Relaxed structures: I4/mcm W2B(101) on R-3m BaSiF6(11-20)

4 cells of W2B(101) on 3 of BaSiF6(11-20), with [11-1] along [1-10-1]; the film is strained by +4.0% and +1.8% in the plane and −1.7% along its normal. The learned potential PET-MAD placed the film on the substrate, for up to three pairs of terminations. DFT then relaxed up to 6 Å on each side of the interface, with the rest of the substrate held and the rest of the film rigid, and the same atoms of each slab alone.

The interface (28 B, 18 Ba, 108 F, 18 Si and 56 W atoms), relaxed in r2SCAN+rVV10:
228
Lattice="4.7223 0 0 0.7502 18.1481 0 0 0 48" pbc="T T F"
F 3.409 0.625 7.364
F 4.707 5.421 7.368
F 2.085 6.674 7.364
F 3.383 11.47 7.368
F 0.761 12.723 7.364
F 2.059 17.52 7.368
F 1.574 1.524 8.524
F 1.827 4.521 8.52
Si 1.039 6.047 8.496
F 4.972 7.573 8.524
F 0.503 10.57 8.52
Si 4.437 12.096 8.496
F 3.648 13.622 8.524
F 3.902 16.619 8.52
Si 3.113 18.146 8.496
Ba 4.063 3.023 8.645
Ba 2.739 9.073 8.645
Ba 1.415 15.122 8.645
F 3.416 0.566 9.73
F 4.716 5.48 9.736
F 2.092 6.616 9.73
F 3.392 11.53 9.736
F 0.768 12.665 9.73
F 2.068 17.579 9.736
F 0.616 2.49 10.99
F 2.782 3.558 10.991
F 4.014 8.54 10.99
F 1.458 9.608 10.991
F 2.69 14.589 10.99
F 4.856 15.657 10.991
Ba 0.001 -0.001 12.131
Ba 3.399 6.048 12.131
Ba 2.075 12.098 12.131
F 2.403 1.486 12.176
Si 1.7 3.024 12.186
F 0.998 4.563 12.175
F 1.079 7.535 12.176
Si 0.376 9.074 12.186
F 4.396 10.612 12.175
F 4.477 13.585 12.176
Si 3.774 15.123 12.186
F 3.072 16.661 12.175
F 0.612 2.489 13.365
F 2.786 3.56 13.365
F 4.01 8.538 13.365
F 1.462 9.61 13.365
F 2.686 14.588 13.365
F 4.861 15.659 13.365
F 3.448 0.536 14.556
F 4.672 5.514 14.556
F 2.124 6.585 14.556
F 3.348 11.563 14.556
F 0.8 12.634 14.556
F 2.024 17.612 14.556
Si 2.361 0 15.743
F 1.655 1.543 15.743
Ba 4.06 3.025 15.743
F 1.743 4.506 15.743
Si 1.037 6.049 15.743
F 0.331 7.592 15.743
Ba 2.736 9.074 15.743
F 5.141 10.556 15.743
Si 4.435 12.099 15.743
F 3.729 13.642 15.743
Ba 1.412 15.123 15.743
F 3.817 16.605 15.743
F 3.448 0.536 16.931
F 4.672 5.514 16.931
F 2.124 6.585 16.931
F 3.348 11.563 16.931
F 0.8 12.634 16.931
F 2.024 17.612 16.931
F 0.612 2.489 18.121
F 2.786 3.56 18.121
F 4.01 8.538 18.121
F 1.462 9.61 18.121
F 2.686 14.588 18.121
F 4.861 15.659 18.121
Ba 0 0 19.309
F 2.405 1.482 19.309
Si 1.699 3.025 19.309
F 0.993 4.568 19.309
Ba 3.398 6.049 19.309
F 1.081 7.531 19.309
Si 0.375 9.074 19.309
F 4.391 10.617 19.309
Ba 2.074 12.099 19.309
F 4.479 13.58 19.309
Si 3.773 15.123 19.309
F 3.067 16.666 19.309
F 0.612 2.489 20.496
F 2.786 3.56 20.496
F 4.01 8.538 20.496
F 1.462 9.61 20.496
F 2.686 14.588 20.496
F 4.861 15.659 20.496
F 3.448 0.536 21.687
F 4.672 5.514 21.687
F 2.124 6.585 21.687
F 3.348 11.563 21.687
F 0.8 12.634 21.687
F 2.024 17.612 21.687
F 1.656 1.561 22.848
F 3.724 13.636 22.828
Ba 1.384 15.137 22.827
Si 2.35 0.015 22.876
Ba 4.068 3.017 22.889
F 1.748 4.495 22.869
Si 1.046 6.038 22.877
F 0.338 7.575 22.904
Ba 2.753 9.067 22.9
F 5.139 10.563 22.851
Si 4.43 12.102 22.861
F 3.8 16.625 22.905
F 0.788 12.652 24.045
F 1.988 17.662 24.044
F 3.41 0.568 24.076
F 4.699 5.485 24.078
F 2.143 6.545 24.062
F 3.351 11.565 24.057
F 2.779 14.605 25.001
F 1.286 9.553 25.106
F 0.73 2.444 25.302
F 4.942 15.62 25.276
F 2.857 3.555 25.409
F 3.921 8.459 25.45
F 3.099 16.694 26.248
Si 3.701 15.1 26.299
Ba 1.999 12.145 26.416
F 4.397 13.555 26.392
Si 1.744 2.974 26.527
Ba 3.463 6.037 26.545
F 1.135 7.508 26.463
Si 0.414 9.073 26.47
F 4.355 10.582 26.528
Ba 0.767 18.042 26.528
F 2.467 1.456 26.578
F 1.008 4.495 26.561
F 2.493 14.648 27.328
F 1.629 9.68 27.416
F 0.57 2.372 27.648
F 4.685 15.598 27.618
F 2.75 3.506 27.797
F 4.221 8.535 27.809
W 0.342 1.912 29.82
W 4.34 15.53 29.824
W 1.695 6.548 29.85
W 2.974 11.104 29.854
B 3.172 13.375 29.878
B 4.484 17.883 29.907
B 0.544 4.398 30.094
B 1.868 8.926 30.119
W 2.732 3.806 30.176
W 4.061 8.299 30.179
W 0.741 12.816 30.305
W 2.108 17.455 30.283
W 2.724 1.363 31.303
W 3.982 5.873 31.313
W 2.11 14.952 31.305
W 0.619 10.387 31.353
B 1.541 5.142 31.636
B 2.912 9.679 31.645
B 0.337 0.759 31.786
B 4.471 14.395 31.786
W 0.414 3.118 32.029
W 3.129 12.185 32.033
W 4.535 16.786 32.016
W 1.765 7.624 32.05
W 2.79 3.803 33.162
W 4.155 8.352 33.167
W 0.804 12.873 33.16
W 2.177 17.384 33.159
B 1.565 1.648 33.433
B 0.916 15.258 33.402
B 3.003 6.235 33.505
B 4.349 10.779 33.496
W 0.579 5.641 33.745
W 3.896 1.112 33.769
W 1.939 10.18 33.757
W 3.269 14.724 33.761
W 0.486 3.209 34.946
W 1.854 7.746 34.946
W 3.222 12.283 34.946
W 4.59 16.82 34.946
B 2.837 2.637 35.232
B 4.205 7.174 35.232
B 0.851 11.711 35.232
B 2.219 16.248 35.232
W 1.605 0.525 35.518
W 2.973 5.062 35.518
W 4.341 9.599 35.518
W 0.987 14.136 35.518
W 3.979 1.163 36.709
W 0.625 5.7 36.709
W 1.993 10.237 36.709
W 3.361 14.774 36.709
B 4.095 3.555 37.004
B 0.74 8.092 37.004
B 2.109 12.629 37.004
B 3.477 17.166 37.004
W 1.726 2.997 37.297
W 3.094 7.535 37.297
W 4.462 12.071 37.297
W 1.108 16.608 37.297
W 1.687 0.575 38.456
W 3.055 5.112 38.456
W 4.423 9.649 38.456
W 1.069 14.186 38.456
B 0.693 4.531 38.725
B 2.062 9.068 38.725
B 3.43 13.605 38.725
B 4.798 18.142 38.725
W 4.115 2.424 39.154
W 0.761 6.961 39.154
W 2.129 11.498 39.154
W 3.497 16.035 39.154
W 1.759 3.077 40.234
W 3.127 7.614 40.234
W 4.496 12.151 40.234
W 1.141 16.688 40.234
B 0.548 0.898 40.54
B 1.916 5.435 40.54
B 3.284 9.972 40.54
B 4.652 14.509 40.54
W 2.861 0.489 40.643
W 4.23 5.026 40.643
W 0.875 9.563 40.643
W 2.243 14.1 40.643

The strained slab of I4/mcm W2B(101) alone (28 B and 56 W atoms), relaxed in r2SCAN+rVV10:
84
Lattice="4.7223 0 0 0.7502 18.1481 0 0 0 24" pbc="T T F"
W 0.289 1.91 6.602
W 1.656 6.447 6.602
W 3.025 10.984 6.602
W 4.392 15.522 6.602
B 0.55 4.277 6.776
B 1.917 8.814 6.776
B 3.286 13.351 6.777
B 4.653 17.888 6.775
W 2.78 3.668 7.039
W 4.148 8.205 7.039
W 0.795 12.742 7.039
W 2.162 17.279 7.039
W 2.657 1.239 8.104
W 4.025 5.776 8.103
W 0.671 10.313 8.104
W 2.038 14.85 8.104
B 0.218 0.552 8.427
B 1.586 5.088 8.426
B 2.954 9.625 8.427
B 4.321 14.162 8.426
W 0.424 3.011 8.802
W 1.792 7.548 8.802
W 3.16 12.085 8.802
W 4.528 16.622 8.802
W 2.801 3.708 9.924
W 4.169 8.245 9.924
W 0.815 12.782 9.924
W 2.183 17.319 9.924
B 1.614 1.592 10.251
B 2.983 6.129 10.251
B 4.351 10.666 10.251
B 0.997 15.203 10.251
W 3.924 1.014 10.522
W 0.57 5.551 10.522
W 1.938 10.088 10.522
W 3.306 14.625 10.522
W 0.492 3.114 11.715
W 1.86 7.651 11.715
W 3.228 12.188 11.715
W 4.596 16.725 11.715
B 2.843 2.541 12.001
B 4.211 7.078 12.001
B 0.857 11.615 12.001
B 2.225 16.152 12.001
W 1.611 0.43 12.287
W 2.979 4.967 12.287
W 4.347 9.504 12.287
W 0.993 14.041 12.287
W 3.985 1.067 13.478
W 0.63 5.604 13.478
W 1.999 10.142 13.478
W 3.367 14.678 13.478
B 4.101 3.459 13.773
B 0.747 7.997 13.773
B 2.115 12.534 13.773
B 3.483 17.07 13.773
W 1.732 2.902 14.066
W 3.1 7.439 14.066
W 4.468 11.976 14.066
W 1.114 16.513 14.066
W 1.693 0.48 15.225
W 3.061 5.017 15.225
W 4.429 9.554 15.225
W 1.075 14.091 15.225
B 0.699 4.435 15.494
B 2.067 8.972 15.494
B 3.436 13.509 15.494
B 4.804 18.046 15.494
W 4.121 2.328 15.923
W 0.767 6.865 15.923
W 2.135 11.402 15.923
W 3.503 15.939 15.923
W 1.765 2.982 17.003
W 3.134 7.519 17.003
W 4.502 12.056 17.003
W 1.147 16.593 17.003
B 0.554 0.802 17.309
B 1.922 5.339 17.309
B 3.29 9.877 17.309
B 4.658 14.414 17.309
W 2.867 0.393 17.412
W 4.236 4.93 17.412
W 0.881 9.467 17.412
W 2.249 14.004 17.412
